Relaxed structures: Fm-3m Al(111) on P4/mmm NbRu(101)

10 cells of Al(111) on 5 of NbRu(101), with [21-3] along [12-1]; the film is strained by +2.5% and −1.4% in the plane and −0.2% along its normal. The learned potential PET-MAD placed the film on the substrate, for up to three pairs of terminations. DFT then relaxed up to 6 Å on each side of the interface, with the rest of the substrate held and the rest of the film rigid, and the same atoms of each slab alone.

The interface (Al60Nb30Ru30), relaxed in r2SCAN+rVV10:
120
Lattice="-6.0773 4.559 0 -3.0387 -9.118 0 0 0 38.4" pbc="T T F"
Nb -6.076 -6.012 6.687
Nb -3.038 -6.012 6.687
Nb -6.076 -1.453 6.687
Nb -3.038 -1.453 6.687
Nb -6.076 3.106 6.687
Ru -7.59 -3.727 6.92
Ru -4.551 -3.727 6.92
Ru -1.513 -3.727 6.92
Ru -4.551 0.832 6.92
Ru -1.513 0.832 6.92
Ru -4.559 -6.008 8.903
Ru -7.598 -1.449 8.903
Ru -4.559 -1.449 8.903
Ru -1.52 -1.449 8.903
Ru -4.559 3.11 8.903
Nb -3.036 -8.295 8.991
Nb -6.075 -3.736 8.991
Nb -3.036 -3.736 8.991
Nb -6.075 0.823 8.991
Nb -3.036 0.823 8.991
Nb -6.077 -6.076 11.236
Nb -3.039 -6.076 11.236
Ru -7.597 -3.796 11.236
Ru -4.558 -3.796 11.236
Ru -1.519 -3.796 11.236
Nb -6.077 -1.517 11.236
Nb -3.039 -1.517 11.236
Ru -4.558 0.763 11.236
Ru -1.519 0.763 11.236
Nb -6.077 3.042 11.236
Ru -4.545 -6.078 13.344
Ru -7.615 -1.443 13.341
Ru -4.559 -1.491 13.361
Ru -1.502 -1.744 13.513
Nb -6.043 0.637 13.46
Nb -2.799 0.619 13.492
Ru -4.506 2.862 13.488
Nb -2.964 -8.429 13.643
Nb -3.22 -3.845 13.57
Nb -6.191 -3.78 13.719
Ru -1.496 -4.026 15.587
Ru -4.5 0.529 15.616
Nb -5.823 -6.577 15.686
Nb -2.742 -6.596 15.723
Nb -6.075 -1.934 15.847
Nb -3.309 -1.929 15.834
Nb -6.037 2.634 15.767
Ru -4.464 -4.411 15.907
Ru -1.481 0.199 15.864
Ru -7.503 -4.44 15.974
Ru -1.468 -2.049 17.817
Nb -2.598 -4.594 17.914
Nb -5.937 0.012 17.912
Ru -4.463 -6.763 18.008
Nb -3.226 0.084 18.004
Ru -4.498 2.484 18.014
Nb -3.081 -8.952 18.064
Nb -5.907 -4.535 18.088
Ru -4.369 -2.501 18.179
Ru -7.426 -2.424 18.277
Al -3.038 -7.027 20.215
Al -5.766 -6.392 20.179
Al -1.562 -2.735 20.181
Al -3.916 -4.296 20.276
Al -7.069 -0.747 20.324
Al -1.808 0.034 20.321
Al -4.88 1.09 20.261
Al -4.176 -1.421 20.357
Al -5.254 3.717 20.359
Al -6.389 -3.334 20.456
Al -4.158 -5.909 22.541
Al -3.204 1.378 22.545
Al -5.981 2.271 22.547
Al -3.501 -8.634 22.631
Al -6.874 -4.997 22.629
Al -2.043 -4.085 22.578
Al -4.741 -3.149 22.646
Al -7.512 -2.226 22.639
Al -2.575 -1.384 22.583
Al -5.34 -0.43 22.618
Al -4.645 -7.452 24.934
Al -2.518 -5.629 24.934
Al -5.253 -4.717 24.934
Al -7.987 -3.805 24.934
Al -3.126 -2.894 24.934
Al -5.86 -1.982 24.934
Al -0.999 -1.07 24.934
Al -3.733 -0.158 24.934
Al -6.468 0.754 24.934
Al -4.341 2.577 24.934
Al -3.024 -7.149 27.226
Al -5.759 -6.237 27.226
Al -3.632 -4.413 27.226
Al -6.367 -3.501 27.226
Al -1.505 -2.59 27.226
Al -4.24 -1.678 27.226
Al -6.974 -0.766 27.226
Al -2.113 0.146 27.226
Al -4.848 1.058 27.226
Al -5.455 3.793 27.226
Al -3.532 -8.693 29.512
Al -4.14 -5.958 29.512
Al -6.875 -5.046 29.512
Al -2.013 -4.134 29.512
Al -4.748 -3.222 29.512
Al -7.482 -2.31 29.512
Al -2.621 -1.399 29.512
Al -5.356 -0.487 29.512
Al -3.228 1.337 29.512
Al -5.963 2.249 29.512
Al -4.648 -7.493 31.823
Al -2.521 -5.669 31.823
Al -5.256 -4.757 31.823
Al -7.991 -3.846 31.823
Al -3.129 -2.934 31.823
Al -5.864 -2.022 31.823
Al -1.002 -1.11 31.823
Al -3.737 -0.198 31.823
Al -6.472 0.714 31.823
Al -4.345 2.537 31.823

The strained slab of Fm-3m Al(111) alone (Al60), relaxed in r2SCAN+rVV10:
60
Lattice="-6.0773 4.559 0 -3.0387 -9.118 0 0 0 25.6" pbc="T T F"
Al -2.937 -7.113 6.987
Al -5.672 -6.201 6.987
Al -3.545 -4.377 6.987
Al -6.28 -3.465 6.987
Al -1.418 -2.554 6.987
Al -4.153 -1.642 6.987
Al -6.888 -0.73 6.987
Al -2.026 0.182 6.987
Al -4.76 1.094 6.987
Al -5.368 3.829 6.987
Al -3.461 -8.651 9.293
Al -4.068 -5.916 9.293
Al -6.803 -5.004 9.293
Al -1.941 -4.092 9.293
Al -4.676 -3.18 9.293
Al -7.411 -2.269 9.293
Al -2.549 -1.357 9.293
Al -5.284 -0.445 9.293
Al -3.157 1.379 9.293
Al -5.892 2.29 9.293
Al -4.571 -7.459 11.654
Al -2.443 -5.635 11.654
Al -5.178 -4.723 11.654
Al -7.913 -3.812 11.654
Al -3.051 -2.9 11.654
Al -5.786 -1.988 11.654
Al -0.924 -1.076 11.654
Al -3.659 -0.164 11.654
Al -6.394 0.748 11.654
Al -4.267 2.571 11.654
Al -2.95 -7.155 13.945
Al -5.685 -6.243 13.945
Al -3.558 -4.419 13.945
Al -6.293 -3.508 13.945
Al -1.431 -2.596 13.945
Al -4.165 -1.684 13.945
Al -6.9 -0.772 13.945
Al -2.038 0.14 13.945
Al -4.773 1.051 13.945
Al -5.381 3.787 13.945
Al -3.458 -8.699 16.232
Al -4.066 -5.964 16.232
Al -6.801 -5.052 16.232
Al -1.939 -4.14 16.232
Al -4.673 -3.228 16.232
Al -7.408 -2.317 16.232
Al -2.546 -1.405 16.232
Al -5.281 -0.493 16.232
Al -3.154 1.331 16.232
Al -5.889 2.243 16.232
Al -4.574 -7.499 18.543
Al -2.447 -5.675 18.543
Al -5.182 -4.763 18.543
Al -7.917 -3.852 18.543
Al -3.055 -2.94 18.543
Al -5.789 -2.028 18.543
Al -0.928 -1.116 18.543
Al -3.663 -0.204 18.543
Al -6.397 0.707 18.543
Al -4.27 2.531 18.543
